Relaxed structures from a DFT study of an O vacancy in amorphous In-Ga oxide (In:Ga = 1:2)

They can include metastable forms and reference structures, such as a clean host or a free molecule. Learned potentials proposed many of the starting structures, and made any amorphous part.

A periodic cell (Ga48In24O107), relaxed in HSE06:
179
Lattice="13.0655 0 0 0 13.0655 0 0 0 13.0655" pbc="T T T"
O 4.337 7.673 0.11
O 7.376 8.904 0.239
Ga 1.875 10.031 0.427
O 7.541 4.069 0.502
O 12.21 8.082 0.535
Ga 7.586 2.232 0.607
O 4.004 2.589 0.802
O 1.292 0.773 0.891
O 9.371 1.94 0.959
O 11.747 5.289 1.079
O 2.906 5.667 1.085
Ga 0.631 5.195 1.21
O 6.647 6.538 1.34
O 11.327 11.045 1.282
Ga 12.851 12.369 1.334
In 3.382 0.479 1.431
O 7.895 12.124 1.358
O 1.945 8.557 1.515
Ga 3.257 3.959 1.739
O 11.786 2.503 1.792
Ga 3.354 7.381 1.781
O 1.335 11.277 1.768
O 1.432 3.68 1.853
Ga 7.566 5.129 2.018
Ga 9.552 11.299 2.02
Ga 7.296 8.486 2.071
O 5.675 9.487 2.062
O 6.651 1.715 2.178
Ga 12.8 7.998 2.292
O 4.986 12.371 2.364
Ga 10.439 1.484 2.462
O 8.961 9.642 2.483
O 0.631 6.424 2.615
Ga 6.754 12.946 2.608
In 0.607 2.002 2.667
Ga 10.949 5.623 2.75
O 9.223 5.127 2.807
O 12.722 0.095 3.005
O 11.098 7.462 2.997
O 10.04 12.795 2.969
Ga 4.838 10.658 3.158
O 2.628 1.044 3.29
O 4.204 3.68 3.325
O 4.218 6.97 3.264
Ga 1.571 10.436 3.393
Ga 5.886 2.846 3.475
O 7.941 7.534 3.502
O 0.111 9.3 3.512
O 6.907 4.341 3.581
Ga 9.619 8.341 3.827
O 3.256 10.178 3.963
O 11.851 4.741 4.078
O 10.165 2.033 4.234
O 7.595 12.635 4.179
In 0.573 5.835 4.62
O 12.858 2.12 4.67
O 1.697 4.152 4.742
In 8.314 5.571 4.744
Ga 13.044 0.199 4.834
O 5.512 1.653 4.849
O 5.54 10.976 4.821
O 0.875 11.404 4.888
In 9.509 0.219 4.977
Ga 3.484 4.107 4.985
Ga 3.949 7.032 5.016
O 10.271 9.682 4.979
In 3.449 0.791 5.139
Ga 11.242 3.327 5.116
In 12.163 10.267 5.078
O 9.677 7.031 5.335
O 2.124 7.192 5.285
Ga 7.14 11.459 5.569
O 9.584 4.197 5.828
O 11.638 12.427 5.817
O 4.436 5.387 5.873
O 1.393 0.601 6.013
O 4.919 8.232 5.997
O 7.523 9.596 6.016
O 3.304 2.667 6.149
O 7.004 6.275 6.217
In 4.239 10.169 6.209
O 12.615 6.547 6.268
O 8.924 11.82 6.31
In 1.075 2.797 6.372
O 8.321 1.51 6.51
Ga 6.401 1.637 6.487
Ga 6.671 8.047 6.541
O 3.647 12.325 6.604
Ga 10.785 6.743 6.701
O 12.152 3.383 6.845
O 13.009 9.533 6.835
O 6.809 3.513 6.942
In 9.346 9.817 6.916
In 1.614 11.653 6.923
O 6.537 12.716 6.919
In 1.419 7.952 7.035
Ga 8.69 3.265 7.087
Ga 5.863 5.115 7.181
O 2.522 9.794 7.362
O 1.465 4.792 7.487
Ga 11.562 12.343 7.749
O 5.062 1.416 7.824
O 10.443 8.242 7.76
Ga 3.688 2.572 8.034
Ga 12.838 5.363 7.959
Ga 5.009 12.518 8.006
O 10.987 5.594 8.117
O 5.137 10.631 8.106
In 8.43 12.976 8.069
O 10.424 0.579 8.217
O 10.843 10.703 8.21
O 7.024 8.256 8.342
Ga 11.962 9.128 8.294
O 2 2.017 8.384
O 3.048 7.273 8.355
O 0.28 12.347 8.368
O 4.251 4.291 8.454
Ga 2.75 5.468 8.626
O 0.201 7.207 8.642
O 9.574 3.183 8.721
In 11.579 2.467 8.753
O 6.394 5.69 8.88
O 8.226 11.098 8.987
Ga 0.656 1.089 9.239
In 3.204 9.032 9.547
O 7.609 1.143 9.563
Ga 7.586 7.043 9.627
In 6.551 9.959 9.552
O 12.512 4.417 9.695
O 12.739 9.419 9.916
O 5.133 12.765 9.872
Ga 10.871 5.556 10.006
O 9.105 6.12 10.052
O 2.459 10.908 10.106
Ga 8.764 2.428 10.209
In 5.677 4.434 10.327
O 2.174 5.133 10.313
In 9.757 10.638 10.334
Ga 0.29 7.719 10.434
O 8.207 8.848 10.533
In 0.421 11.31 10.531
Ga 6.108 1.085 10.625
O 11.438 11.922 10.553
O 4.924 2.493 10.711
O 4.907 9.369 10.7
O 1.021 0.251 10.84
O 7.569 3.605 10.91
O 11.837 6.867 11.041
Ga 0.77 4.103 11.12
O 1.979 7.977 11.089
O 10.163 1.786 11.226
In 3.996 11.724 11.29
O 6.892 6.547 11.428
O 2.025 2.682 11.624
Ga 10.702 0.067 11.725
O 10.499 4.673 11.786
O 9.135 12.12 11.819
O 12.708 2.826 11.947
In 8.487 5.224 11.929
O 4.631 5.198 11.958
In 2.77 6.243 12.015
O 10.294 9.493 12.008
O 6.158 11.298 11.976
Ga 3.698 2.22 12.069
Ga 8.762 8.415 12.237
Ga 0.702 1.366 12.305
O 3.816 0.392 12.444
O 6.948 1.028 12.365
O 0.809 5.47 12.475
O 0.351 10.438 12.494
Ga 7.517 12.297 12.627
Ga 5.709 6.438 12.844
Ga 11.29 6.529 12.79
In 5.383 9.563 12.928
O 12.051 0.295 12.97
In 10.97 3.001 12.971
O 9.468 6.88 12.964
Ga 11.745 9.79 13.049
O 3.522 10.611 13.02

A periodic cell (Ga48In24O107), relaxed in r2SCAN:
179
Lattice="13.0655 0 0 0 13.0655 0 0 0 13.0655" pbc="T T T"
O 4.297 7.659 0.109
O 7.372 8.921 0.23
Ga 1.876 10.052 0.395
O 7.476 4.079 0.505
O 12.222 8.096 0.511
Ga 7.555 2.241 0.604
O 3.915 2.653 0.817
O 1.284 0.809 0.903
O 9.357 1.945 0.901
O 11.725 5.285 1.062
O 2.84 5.694 1.122
Ga 0.624 5.224 1.214
O 6.626 6.559 1.333
O 11.337 11.049 1.26
O 7.874 12.12 1.344
Ga 12.849 12.362 1.352
In 3.35 0.485 1.453
O 1.958 8.611 1.536
O 11.771 2.494 1.795
Ga 3.211 4.005 1.828
Ga 3.341 7.408 1.804
O 1.354 11.301 1.756
O 1.385 3.702 1.889
Ga 7.517 5.132 2.022
O 5.637 9.474 2.036
Ga 9.545 11.294 1.993
Ga 7.265 8.482 2.058
O 6.614 1.732 2.183
Ga 12.736 8.009 2.294
O 4.969 12.375 2.346
Ga 10.392 1.496 2.434
O 8.942 9.642 2.463
O 0.596 6.451 2.618
Ga 6.737 12.954 2.6
In 0.582 2.023 2.732
Ga 10.905 5.625 2.727
O 9.184 5.111 2.793
O 10.04 12.795 2.933
O 12.718 0.092 3.014
O 11.042 7.466 2.978
Ga 4.816 10.656 3.137
O 2.596 1.06 3.326
O 4.247 6.957 3.256
O 4.126 3.658 3.416
Ga 1.562 10.41 3.369
Ga 5.833 2.858 3.496
O 7.903 7.541 3.504
O 0.064 9.322 3.483
O 6.841 4.364 3.583
Ga 9.579 8.363 3.835
O 11.824 4.715 4.023
O 3.244 10.156 3.964
O 10.08 2.062 4.192
O 7.594 12.663 4.17
In 0.555 5.77 4.603
O 12.768 2.077 4.73
In 8.264 5.599 4.735
Ga 13.043 0.162 4.849
O 1.628 4.04 4.782
O 5.524 11.009 4.795
O 5.464 1.676 4.883
O 0.871 11.388 4.878
In 9.54 0.209 4.963
Ga 3.944 6.981 5.01
O 10.22 9.709 4.978
Ga 11.171 3.342 5.092
Ga 3.399 4.017 5.13
In 12.128 10.275 5.075
In 3.416 0.801 5.194
O 2.112 7.122 5.26
O 9.639 7.062 5.345
Ga 7.137 11.472 5.549
O 9.537 4.232 5.799
O 11.608 12.428 5.817
O 4.385 5.345 5.908
O 1.382 0.57 6.049
O 4.899 8.209 5.986
O 7.494 9.604 5.958
O 6.951 6.275 6.21
In 4.241 10.16 6.189
O 12.59 6.505 6.252
O 8.929 11.832 6.315
O 3.192 2.606 6.364
O 8.347 1.523 6.529
Ga 6.416 1.636 6.491
In 0.937 2.715 6.487
Ga 6.655 8.054 6.531
O 3.657 12.312 6.632
Ga 10.764 6.771 6.702
O 12.032 3.5 6.817
O 12.977 9.439 6.781
O 6.796 3.526 6.922
In 9.284 9.809 6.945
In 1.622 11.608 6.932
O 6.554 12.698 6.91
In 1.406 7.897 7.022
Ga 8.664 3.309 7.078
Ga 5.822 5.106 7.198
O 2.53 9.729 7.346
O 1.441 4.708 7.527
O 10.431 8.257 7.782
Ga 11.622 12.357 7.776
O 5.155 1.412 7.859
Ga 12.797 5.332 7.911
Ga 5.035 12.51 8.01
O 10.948 5.625 8.124
O 5.122 10.611 8.13
In 8.481 13.005 8.062
O 10.545 0.663 8.248
O 10.787 10.735 8.208
Ga 3.711 2.449 8.273
O 3.075 7.225 8.325
O 7.095 8.316 8.308
Ga 11.942 9.198 8.274
O 0.243 12.011 8.346
O 0.446 1.966 8.531
O 4.274 4.266 8.496
Ga 2.753 5.43 8.616
O 0.229 7.128 8.64
In 11.54 2.546 8.719
O 9.53 3.243 8.717
O 6.404 5.731 8.865
O 8.223 11.127 8.988
In 3.241 9.028 9.49
O 7.664 1.131 9.593
Ga 1.859 1.542 9.633
Ga 7.578 7.083 9.618
In 6.549 9.997 9.6
O 12.424 4.367 9.7
O 12.723 9.414 9.902
O 5.149 12.778 9.88
Ga 10.835 5.59 9.995
O 9.079 6.151 10.083
O 2.515 10.919 10.065
Ga 8.785 2.457 10.218
In 5.695 4.489 10.341
O 2.118 5.167 10.306
In 9.78 10.645 10.31
Ga 0.293 7.723 10.397
In 0.453 11.367 10.41
O 8.198 8.844 10.545
O 11.453 11.948 10.544
Ga 6.135 1.1 10.62
O 4.974 2.525 10.748
O 4.935 9.243 10.701
O 1.162 0.267 10.84
O 7.582 3.603 10.939
O 11.836 6.87 11.026
O 10.279 1.833 11.135
Ga 0.713 4.156 11.089
O 1.973 8.018 11.078
O 2.076 2.624 11.306
In 3.972 11.779 11.297
O 6.822 6.496 11.412
Ga 10.699 0.089 11.694
O 10.491 4.69 11.782
O 9.139 12.147 11.808
O 6.177 11.271 11.899
O 12.798 2.849 12.02
O 4.57 5.153 11.994
In 8.47 5.245 11.959
In 2.749 6.285 12.015
O 10.306 9.509 11.997
Ga 3.722 2.284 12.09
Ga 0.621 1.271 12.312
Ga 8.778 8.443 12.251
O 6.933 1.02 12.374
O 0.374 10.49 12.442
O 3.833 0.451 12.46
O 0.788 5.48 12.47
Ga 7.507 12.288 12.609
Ga 11.29 6.547 12.777
O 12.065 0.296 12.945
Ga 5.663 6.409 12.853
In 5.368 9.538 12.882
In 10.996 3.05 12.979
O 9.464 6.9 12.986
Ga 11.785 9.816 13.001
O 3.534 10.641 13.013

A periodic cell (Ga48In24O107), relaxed in HSE06:
179
Lattice="13.0655 0 0 0 13.0655 0 0 0 13.0655" pbc="T T T"
O 4.308 7.674 0.113
O 7.365 8.909 0.225
Ga 1.857 10.032 0.383
O 7.497 4.085 0.505
O 12.213 8.106 0.513
Ga 7.556 2.25 0.613
O 3.889 2.637 0.801
O 1.285 0.802 0.893
O 9.351 1.96 0.921
O 11.722 5.3 1.059
O 2.881 5.673 1.114
Ga 0.601 5.194 1.224
O 11.324 11.053 1.25
O 6.627 6.558 1.334
Ga 12.836 12.349 1.347
In 3.354 0.489 1.45
O 7.88 12.143 1.367
O 1.912 8.558 1.483
O 1.33 11.279 1.74
O 11.77 2.473 1.774
Ga 3.21 3.988 1.827
Ga 3.328 7.394 1.788
O 1.387 3.698 1.919
Ga 7.529 5.142 2.018
O 5.667 9.506 2.047
Ga 9.545 11.306 1.998
Ga 7.278 8.499 2.058
O 6.615 1.745 2.192
Ga 12.806 8.014 2.272
Ga 10.386 1.503 2.439
O 8.953 9.649 2.449
O 4.973 12.39 2.364
O 0.608 6.428 2.621
Ga 6.737 12.969 2.615
In 0.578 1.999 2.704
Ga 10.916 5.647 2.728
O 9.19 5.15 2.797
O 10.042 12.802 2.943
O 12.734 0.074 3.011
O 11.086 7.481 2.967
Ga 4.83 10.67 3.15
O 2.607 1.048 3.318
O 4.213 7.008 3.265
O 4.133 3.667 3.416
Ga 1.564 10.455 3.377
Ga 5.843 2.875 3.507
O 7.927 7.559 3.496
O 0.103 9.321 3.483
O 6.861 4.372 3.579
Ga 9.613 8.36 3.798
O 3.245 10.19 3.944
O 11.826 4.724 4.018
O 10.093 2.053 4.201
O 7.59 12.66 4.184
In 0.556 5.777 4.61
O 12.787 2.08 4.699
In 8.275 5.623 4.734
Ga 13.034 0.172 4.849
O 1.636 4.068 4.813
O 5.534 10.982 4.815
O 5.466 1.693 4.889
O 10.255 9.722 4.928
O 0.87 11.396 4.891
In 9.529 0.208 4.962
Ga 3.939 6.993 5.018
Ga 11.169 3.351 5.076
Ga 3.407 4.028 5.132
In 12.164 10.255 5.068
In 3.412 0.816 5.187
O 2.112 7.114 5.296
O 9.671 7.065 5.327
Ga 7.131 11.478 5.573
O 9.527 4.234 5.79
O 11.61 12.426 5.814
O 4.403 5.351 5.903
O 1.381 0.579 6.038
O 4.898 8.221 5.99
O 7.504 9.61 6.013
O 6.965 6.288 6.214
In 4.241 10.167 6.207
O 12.596 6.485 6.259
O 8.929 11.839 6.32
O 3.192 2.608 6.351
O 8.347 1.523 6.533
Ga 6.416 1.643 6.495
In 0.935 2.724 6.47
Ga 6.646 8.059 6.55
O 3.659 12.335 6.625
Ga 10.779 6.762 6.698
O 12.023 3.477 6.787
O 12.961 9.407 6.775
O 6.802 3.528 6.92
In 9.345 9.812 6.861
In 1.636 11.64 6.931
O 6.56 12.717 6.916
In 1.419 7.916 7.038
Ga 8.665 3.307 7.071
Ga 5.838 5.11 7.195
O 2.522 9.755 7.336
O 1.439 4.693 7.553
O 10.437 8.263 7.749
Ga 11.614 12.348 7.764
O 5.151 1.423 7.859
Ga 12.813 5.348 7.928
Ga 5.039 12.529 8.012
O 10.966 5.627 8.132
O 5.139 10.64 8.105
In 8.482 13.011 8.07
O 10.765 10.732 8.198
O 10.547 0.655 8.25
Ga 3.7 2.454 8.259
O 7.014 8.278 8.342
Ga 11.93 9.213 8.272
O 0.231 11.975 8.33
O 3.065 7.239 8.359
O 0.432 1.956 8.497
O 4.26 4.268 8.502
Ga 2.745 5.434 8.633
O 0.255 7.116 8.643
In 11.54 2.55 8.668
O 9.535 3.227 8.71
O 6.411 5.694 8.875
O 8.192 11.181 9.046
In 3.216 9.015 9.543
O 7.66 1.142 9.593
Ga 1.832 1.538 9.617
Ga 7.569 7.063 9.628
In 6.546 9.985 9.558
O 12.42 4.346 9.701
O 12.73 9.398 9.887
O 5.142 12.78 9.887
Ga 10.837 5.57 10.005
O 9.088 6.154 10.079
O 2.499 10.902 10.093
Ga 8.785 2.46 10.219
In 5.684 4.463 10.336
O 2.111 5.154 10.32
In 9.742 10.648 10.324
Ga 0.29 7.71 10.395
In 0.438 11.359 10.405
O 8.194 8.86 10.53
O 11.431 11.921 10.544
Ga 6.137 1.092 10.625
O 4.922 9.337 10.701
O 1.122 0.266 10.814
O 4.974 2.513 10.77
O 7.579 3.614 10.927
O 11.856 6.835 11.038
Ga 0.704 4.142 11.095
O 1.967 7.984 11.089
O 10.246 1.808 11.165
O 2.063 2.603 11.29
In 3.993 11.743 11.302
O 6.854 6.53 11.424
Ga 10.692 0.069 11.694
O 10.47 4.658 11.776
O 9.138 12.131 11.848
In 8.47 5.242 11.947
O 12.794 2.835 12.03
O 4.594 5.198 11.961
In 2.747 6.257 12.024
O 10.296 9.495 11.985
O 6.148 11.305 11.979
Ga 3.699 2.242 12.079
Ga 8.76 8.434 12.232
Ga 0.609 1.251 12.304
O 6.943 1.032 12.379
O 0.357 10.474 12.43
O 3.807 0.42 12.462
O 0.81 5.442 12.491
Ga 7.506 12.303 12.635
Ga 5.677 6.437 12.846
Ga 11.288 6.569 12.788
O 12.067 0.271 12.935
In 5.369 9.558 12.912
In 10.983 3.024 12.962
O 9.464 6.898 12.961
Ga 11.766 9.818 12.994
O 3.515 10.616 13.015
